Relaxed structures from a DFT study of the In vacancy at the perfect screw dislocation in InP (F-43m)

They can include metastable forms and reference structures, such as a clean host or a free molecule. Learned potentials proposed many of the starting structures, and made any amorphous part.

The defect in the dipole's cell (In287P288, charge +2), relaxed in r2SCAN:
575
Lattice="22.1075 -20.4519 2.0873 21.4886 20.4519 -2.0897 0 0 16.707" pbc="T T T"
In 31.318 10.636 -1.041
P 14.388 9.735 -0.788
P 28.898 9.819 -0.816
In 14.386 7.175 -0.697
In 26.457 14.096 -0.653
P 26.51 6.366 -0.635
P 21.648 9.795 -0.58
In 16.798 10.594 -0.636
In 24.061 10.656 -0.632
P 16.791 13.152 -0.598
P 24.049 13.217 -0.552
P 19.252 6.372 -0.546
In 21.66 7.238 -0.537
In 19.199 14.017 -0.514
In 19.287 3.82 -0.385
P 19.173 16.573 -0.349
In 21.576 17.452 -0.331
In 17.114 0.407 -0.032
In 24.308 0.423 -0.036
In 42.353 0.41 0.022
P 21.484 19.999 -0.031
P 14.779 -0.529 0.059
In 6.019 0.493 0.107
In 14.697 -3.071 0.422
P 5.917 3.034 0.42
In 37.417 3.764 0.432
P 26.758 -3.809 0.467
P 34.982 2.89 0.596
P 12.345 -4.047 0.741
In 8.326 3.849 0.687
In 12.28 -6.565 0.816
In 29.033 -2.583 0.772
P 8.326 6.418 0.796
P 31.601 -7.169 0.888
In 32.532 7.175 0.876
In 31.627 -9.751 0.999
P 32.536 9.741 1.002
P 10.737 9.793 1.032
In 10.741 7.223 1.142
P 9.833 -7.258 1.174
In 33.989 -6.292 1.229
In 30.075 3.739 1.173
P 30.125 6.313 1.17
P 33.922 -3.668 1.304
In 13.156 10.615 1.25
In 27.687 10.684 1.296
P 13.231 2.893 1.389
P 15.611 6.342 1.425
In 25.291 7.236 1.449
P 25.282 9.8 1.439
P 27.69 13.247 1.399
P 11.153 -0.613 1.529
P 27.784 2.654 1.475
In 18.022 7.201 1.527
P 18.012 9.76 1.467
In 20.422 10.624 1.51
In 15.56 14.013 1.468
P 4.939 -3.794 1.637
In 36.385 -3 1.636
In 7.337 -2.882 1.559
In 15.628 3.782 1.589
P 22.878 6.385 1.552
P 20.409 13.183 1.572
In 22.818 14.049 1.555
P 20.501 2.955 1.731
In 22.902 3.827 1.701
P 22.783 16.605 1.739
In 27.974 -0.026 1.77
P 36.191 -0.45 1.965
In 13.462 0.384 2.014
P 18.226 -0.466 2.12
P 25.448 -0.46 2.105
In 2.376 0.448 2.079
In 20.628 0.41 2.059
In 38.661 0.39 2.085
P 7.236 -0.36 2.174
P 20.799 -17.493 2.399
In 23.203 -16.606 2.411
P 23.07 -3.862 2.425
In 18.28 -3.018 2.398
P 15.88 -3.897 2.534
In 25.461 -2.995 2.476
P 38.639 2.927 2.488
In 4.715 3.87 2.526
P 23.176 -14.051 2.569
In 18.324 -13.261 2.601
In 20.725 -9.833 2.624
P 20.712 -7.276 2.575
In 23.118 -6.412 2.595
P 15.907 -14.132 2.697
In 25.584 -13.181 2.654
P 18.315 -10.704 2.67
P 25.582 -10.62 2.688
In 15.882 -6.455 2.669
In 11.032 -3.021 2.7
In 27.989 -9.744 2.841
P 27.994 -7.186 2.76
P 30.436 -3.76 2.801
P 9.553 3.125 2.849
In 33.805 3.775 2.81
In 13.469 -9.878 2.872
P 13.477 -7.32 2.916
P 33.77 6.333 2.925
In 30.41 -6.333 2.962
In 9.483 0.588 3.094
In 31.32 10.641 3.125
P 35.255 -7.27 3.29
In 8.619 -6.34 3.305
P 31.35 3.084 3.3
P 11.978 6.352 3.282
In 28.904 7.214 3.28
P 28.907 9.783 3.338
In 11.989 3.779 3.403
P 14.367 9.774 3.386
P 8.656 -3.766 3.512
P 26.524 6.287 3.481
In 14.387 7.206 3.48
In 16.786 10.608 3.538
In 24.053 10.644 3.536
In 26.451 14.086 3.516
In 32.801 -3.074 3.561
In 26.564 3.692 3.554
P 19.24 6.351 3.63
In 21.648 7.222 3.632
P 21.64 9.782 3.594
P 16.772 13.171 3.569
P 24.043 13.205 3.621
P 37.652 -3.877 3.687
P 16.854 2.92 3.726
In 19.185 14.029 3.663
In 3.696 -2.96 3.771
In 40.062 -3.018 3.831
P 24.126 2.96 3.793
In 19.264 3.793 3.794
P 19.151 16.587 3.83
In 21.558 17.463 3.851
P 39.98 -0.467 4.102
In 16.907 0.381 4.145
In 24.209 0.421 4.131
In 31.076 0.752 4.106
P 21.824 -0.46 4.169
P 28.927 -0.469 4.211
P 3.53 -0.424 4.16
In 35.286 0.414 4.239
In 42.379 0.414 4.155
In 5.904 0.45 4.248
P 21.454 20.011 4.158
P 14.466 -0.485 4.259
P 24.421 -17.458 4.481
In 19.568 -16.652 4.507
P 19.48 -3.88 4.501
In 21.876 -3.004 4.49
P 26.738 -3.802 4.623
In 14.627 -3.034 4.595
P 5.941 3.013 4.6
In 37.444 3.793 4.632
P 19.544 -14.096 4.674
P 26.797 -14.027 4.748
In 21.954 -13.219 4.662
P 21.946 -10.661 4.715
P 17.101 -7.307 4.745
P 24.348 -7.233 4.702
In 19.505 -6.435 4.66
In 14.704 -13.284 4.824
In 17.108 -9.862 4.772
In 24.357 -9.792 4.764
In 26.755 -6.358 4.814
In 29.169 -2.983 4.825
P 33.014 -0.661 4.831
P 35.038 2.907 4.825
In 29.205 -13.177 4.941
P 14.701 -10.733 4.92
P 29.202 -10.622 4.942
P 12.187 -3.785 4.888
In 8.324 3.96 4.911
In 12.22 -6.381 4.981
P 8.311 6.492 4.99
P 31.627 -7.261 5.084
In 32.555 7.22 5.063
In 31.623 -9.82 5.181
P 10.744 9.784 5.227
P 32.542 9.778 5.178
P 9.824 -7.241 5.348
In 10.75 7.222 5.325
In 34.074 -6.576 5.421
P 30.126 6.44 5.379
In 27.682 10.666 5.445
P 34.142 -4.051 5.51
In 30.077 3.908 5.48
In 13.165 10.589 5.482
P 13.216 2.834 5.606
P 15.601 6.323 5.599
In 25.303 7.2 5.577
P 18.004 9.756 5.636
P 25.283 9.772 5.59
P 27.676 13.226 5.567
In 7.358 -2.929 5.711
P 27.703 3.003 5.75
P 22.881 6.382 5.717
In 18.015 7.192 5.702
In 20.418 10.622 5.682
P 20.406 13.185 5.742
In 15.572 13.985 5.673
In 22.818 14.056 5.725
P 4.943 -3.81 5.808
In 36.497 -3.075 5.82
In 15.618 3.754 5.78
P 20.507 2.956 5.903
In 22.91 3.83 5.87
P 22.789 16.615 5.909
In 9.461 0.55 6.053
P 18.202 -0.479 6.222
P 36.573 -0.532 6.188
In 20.586 0.41 6.205
In 27.697 0.485 6.204
P 7.118 -0.421 6.302
P 25.342 -0.429 6.288
In 2.362 0.448 6.291
In 38.908 0.403 6.27
In 13.371 0.35 6.451
P 20.798 -17.494 6.567
In 23.201 -16.613 6.581
P 23.098 -3.842 6.605
In 18.256 -3.025 6.561
P 23.176 -14.057 6.743
P 15.861 -3.907 6.668
In 25.501 -2.969 6.665
P 38.689 2.929 6.663
In 4.711 3.87 6.677
In 18.336 -13.245 6.782
In 25.584 -13.187 6.832
In 20.732 -9.823 6.804
P 20.719 -7.265 6.758
In 15.88 -6.461 6.83
In 23.125 -6.397 6.772
P 15.924 -14.109 6.891
P 18.322 -10.69 6.854
P 25.573 -10.63 6.865
P 27.976 -7.224 6.927
In 13.475 -9.861 7.012
In 27.985 -9.782 7.01
P 13.468 -7.306 7.014
P 30.419 -3.856 6.971
P 9.543 2.987 6.979
In 33.742 3.784 6.996
In 30.397 -6.413 7.133
In 11.041 -3.129 7.132
P 32.997 -0.678 7.062
P 33.769 6.347 7.108
In 31.32 10.649 7.31
In 8.601 -6.364 7.49
In 32.849 -3.197 7.507
P 31.338 2.958 7.479
P 11.962 6.349 7.468
In 28.887 7.304 7.484
P 28.896 9.849 7.521
P 35.266 -7.305 7.578
P 11.162 -0.612 7.618
In 11.94 3.78 7.561
P 14.382 9.733 7.585
P 8.61 -3.804 7.721
P 26.493 6.425 7.7
In 14.386 7.172 7.665
In 16.795 10.589 7.724
In 24.066 10.647 7.693
In 26.458 14.095 7.686
In 26.493 3.877 7.842
P 19.259 6.369 7.806
In 21.67 7.231 7.808
P 21.651 9.79 7.765
P 16.784 13.149 7.767
P 24.05 13.211 7.788
In 19.193 14.017 7.846
P 37.663 -3.911 7.929
In 3.705 -2.944 7.939
P 16.899 2.935 7.912
In 40.061 -3.029 8.037
P 24.103 2.993 7.992
In 19.299 3.815 7.975
P 19.162 16.573 8.022
In 21.567 17.452 8.031
In 35.188 0.347 8.168
P 28.915 -0.452 8.266
P 3.607 -0.404 8.341
In 17.13 0.408 8.339
In 24.125 0.451 8.334
P 21.475 20 8.344
P 14.791 -0.524 8.421
P 39.995 -0.483 8.372
P 21.749 -0.444 8.356
In 42.378 0.413 8.378
In 6.012 0.493 8.462
In 31.242 0.547 8.479
P 24.414 -17.454 8.659
In 19.598 -16.632 8.688
P 19.465 -3.866 8.672
In 21.866 -2.991 8.657
In 21.968 -13.211 8.838
In 19.496 -6.423 8.835
P 26.733 -3.816 8.799
In 14.7 -3.066 8.78
P 5.915 3.034 8.776
In 37.421 3.76 8.782
P 19.561 -14.082 8.851
P 26.799 -14.024 8.928
P 21.952 -10.655 8.891
In 24.36 -9.789 8.942
P 17.089 -7.289 8.924
P 24.349 -7.231 8.876
In 29.137 -2.946 8.941
P 35.017 2.837 8.947
In 14.698 -13.253 9.004
In 17.101 -9.848 8.951
In 26.758 -6.372 8.985
In 8.325 3.849 9.043
P 14.683 -10.692 9.097
P 29.204 -10.6 9.134
P 12.348 -4.041 9.097
In 29.201 -13.154 9.152
In 12.283 -6.559 9.17
P 8.325 6.418 9.155
In 32.558 7.245 9.239
P 31.624 -7.242 9.273
In 31.633 -9.808 9.371
P 10.729 9.8 9.426
P 32.553 9.801 9.361
P 9.835 -7.247 9.524
P 30.123 6.489 9.539
In 10.738 7.227 9.513
In 34.023 -6.404 9.624
In 30.13 3.956 9.566
In 13.156 10.603 9.638
In 27.69 10.711 9.64
P 33.997 -3.814 9.73
P 13.237 2.897 9.747
P 27.693 13.269 9.745
P 15.618 6.343 9.784
In 25.28 7.286 9.796
P 18.018 9.758 9.822
P 25.28 9.84 9.784
In 15.559 13.998 9.846
In 7.337 -2.882 9.909
P 11.16 -0.608 9.882
P 27.751 3.014 9.899
In 15.636 3.783 9.947
P 22.883 6.397 9.911
In 18.031 7.199 9.881
In 20.43 10.622 9.86
P 20.413 13.18 9.925
In 22.825 14.043 9.903
P 4.938 -3.795 9.984
In 36.43 -3.049 10.004
P 20.515 2.961 10.102
In 22.912 3.84 10.084
P 22.785 16.6 10.093
P 36.277 -0.5 10.335
In 27.682 0.461 10.278
P 25.332 -0.418 10.448
In 2.369 0.448 10.443
In 13.469 0.389 10.373
In 38.707 0.384 10.443
P 18.247 -0.455 10.503
P 7.234 -0.359 10.526
In 20.652 0.422 10.485
P 20.811 -17.49 10.752
In 23.211 -16.601 10.766
P 23.09 -3.836 10.769
In 18.293 -3.008 10.765
In 25.486 -2.956 10.828
P 38.659 2.925 10.833
P 23.179 -14.046 10.925
P 20.72 -7.264 10.926
In 23.124 -6.39 10.942
P 15.891 -3.883 10.893
In 4.716 3.876 10.881
P 15.923 -14.131 11.049
In 18.334 -13.255 10.955
In 25.586 -13.178 11.01
P 18.324 -10.696 11.023
P 25.579 -10.617 11.044
In 20.732 -9.822 10.978
In 15.895 -6.439 11.028
P 27.987 -7.184 11.108
P 30.431 -3.776 11.126
In 11.038 -3.013 11.055
In 33.792 3.794 11.117
In 13.489 -9.846 11.23
In 27.985 -9.743 11.191
P 9.554 3.127 11.203
P 13.49 -7.293 11.274
In 30.407 -6.346 11.308
In 31.294 0.607 11.347
P 33.796 6.358 11.266
In 9.483 0.589 11.444
In 31.335 10.684 11.485
P 31.361 3.137 11.625
P 11.981 6.355 11.643
P 35.25 -7.285 11.719
In 8.625 -6.327 11.656
In 28.907 7.32 11.662
P 28.911 9.869 11.704
In 11.989 3.781 11.759
In 14.391 7.205 11.841
P 14.375 9.771 11.76
P 8.661 -3.754 11.863
In 32.799 -3.018 11.87
P 26.509 6.455 11.875
P 21.648 9.788 11.949
In 16.795 10.604 11.898
In 24.059 10.653 11.898
P 16.78 13.165 11.939
In 26.458 14.088 11.872
In 26.535 3.906 11.961
P 19.248 6.356 11.988
In 21.656 7.231 11.994
P 24.05 13.211 11.975
In 19.193 14.024 12.02
P 37.637 -3.895 12.091
In 3.698 -2.962 12.123
P 16.863 2.923 12.085
In 40.045 -3.025 12.209
P 24.163 2.995 12.182
In 19.273 3.799 12.159
P 19.153 16.582 12.194
In 21.56 17.458 12.207
P 29.088 -0.398 12.262
P 39.949 -0.473 12.501
P 3.53 -0.425 12.517
In 16.917 0.387 12.517
In 35.249 0.385 12.542
In 42.356 0.409 12.533
P 21.45 20.007 12.521
P 14.475 -0.477 12.619
P 21.941 -0.414 12.581
In 5.903 0.453 12.601
In 24.368 0.462 12.626
P 24.422 -17.455 12.838
In 19.58 -16.646 12.859
P 19.522 -3.854 12.858
In 21.924 -2.967 12.855
P 32.917 -0.572 12.909
P 19.552 -14.089 13.03
In 21.96 -13.209 13.019
In 19.529 -6.411 13.016
P 26.719 -3.774 12.964
In 14.638 -3.024 12.953
P 5.942 3.017 12.954
In 37.456 3.794 12.966
P 26.801 -14.018 13.104
P 21.951 -10.649 13.07
In 17.126 -9.844 13.125
In 24.36 -9.776 13.119
P 17.124 -7.287 13.099
P 24.349 -7.214 13.05
In 29.109 -2.877 13.07
P 35.056 2.894 13.113
In 14.723 -13.265 13.169
In 26.752 -6.334 13.157
P 12.195 -3.767 13.245
In 29.208 -13.161 13.296
P 14.721 -10.714 13.272
P 29.201 -10.602 13.297
In 12.232 -6.36 13.338
In 8.324 3.968 13.263
P 8.313 6.503 13.342
In 32.577 7.256 13.393
P 31.577 -7.171 13.488
P 32.56 9.807 13.53
In 31.604 -9.752 13.556
P 10.74 9.814 13.577
P 9.833 -7.205 13.706
In 30.161 3.991 13.736
P 30.151 6.515 13.728
In 10.748 7.245 13.676
In 34.029 -6.494 13.808
In 13.158 10.622 13.835
In 27.684 10.684 13.829
P 34.027 -3.954 13.922
P 27.677 13.241 13.934
P 13.214 2.832 13.955
P 15.607 6.32 13.953
In 25.292 7.246 13.995
P 18.014 9.755 13.992
P 25.28 9.807 13.975
In 20.425 10.623 14.038
In 15.565 14 14.028
In 7.362 -2.926 14.063
P 27.786 3.134 14.063
In 15.614 3.753 14.132
P 22.881 6.397 14.087
In 18.017 7.193 14.056
P 20.417 13.183 14.096
In 22.828 14.054 14.082
P 4.949 -3.808 14.16
In 36.422 -3.08 14.197
In 22.921 3.844 14.243
P 20.519 2.963 14.266
P 22.8 16.613 14.26
In 9.46 0.553 14.401
In 28.319 0.682 14.387
P 18.239 -0.468 14.582
P 36.442 -0.532 14.574
In 2.36 0.448 14.647
In 20.634 0.416 14.587
P 7.119 -0.419 14.653
P 25.797 -0.317 14.708
In 38.814 0.389 14.653
In 13.36 0.349 14.803
P 20.796 -17.494 14.925
In 23.2 -16.61 14.937
In 18.278 -3.014 14.915
P 15.88 -3.896 15.022
P 23.171 -3.783 14.962
P 38.668 2.925 15.018
In 4.712 3.875 15.031
P 23.181 -14.052 15.098
In 18.342 -13.236 15.136
P 20.749 -7.238 15.113
In 23.159 -6.351 15.13
In 25.587 -2.881 15.053
P 15.931 -14.107 15.239
In 25.588 -13.173 15.187
P 18.335 -10.678 15.209
P 25.581 -10.613 15.218
In 20.745 -9.801 15.16
In 15.895 -6.451 15.184
P 32.641 -0.343 15.152
P 27.969 -7.182 15.276
P 9.542 2.989 15.329
In 33.784 3.741 15.257
In 13.492 -9.844 15.362
In 27.992 -9.746 15.363
P 13.482 -7.291 15.368
P 30.216 -3.59 15.397
P 33.744 6.306 15.436
In 30.331 -6.214 15.512
In 11.04 -3.126 15.486
P 31.334 2.879 15.737
In 32.652 -2.926 15.809
P 11.964 6.349 15.807
P 35.251 -7.266 15.932
In 8.602 -6.356 15.852
P 30.837 0.721 15.899
In 11.938 3.781 15.908
In 28.897 7.268 15.858
P 11.152 -0.61 15.972
P 8.61 -3.797 16.079
In 26.546 3.795 16.205
P 37.637 -3.895 16.287
In 3.714 -2.945 16.292
P 16.89 2.934 16.261
P 24.134 2.971 16.343
In 40.043 -3.03 16.389
In 35.042 0.435 16.505
P 39.96 -0.484 16.729
P 3.616 -0.405 16.69
P 21.872 -0.428 16.697
P 24.414 -17.453 17.014
In 19.585 -16.64 17.042
P 19.488 -3.858 17.023
In 21.893 -2.979 17.007
P 19.556 -14.088 17.206
In 21.964 -13.213 17.191
P 21.954 -10.656 17.246
P 24.355 -7.225 17.234
In 19.506 -6.418 17.188
P 26.804 -14.017 17.28
In 14.682 -13.275 17.349
In 17.098 -9.854 17.304
In 24.362 -9.783 17.296
P 17.096 -7.291 17.277
In 26.763 -6.353 17.347
P 14.678 -10.709 17.447
In 29.205 -13.139 17.503
P 29.208 -10.58 17.482
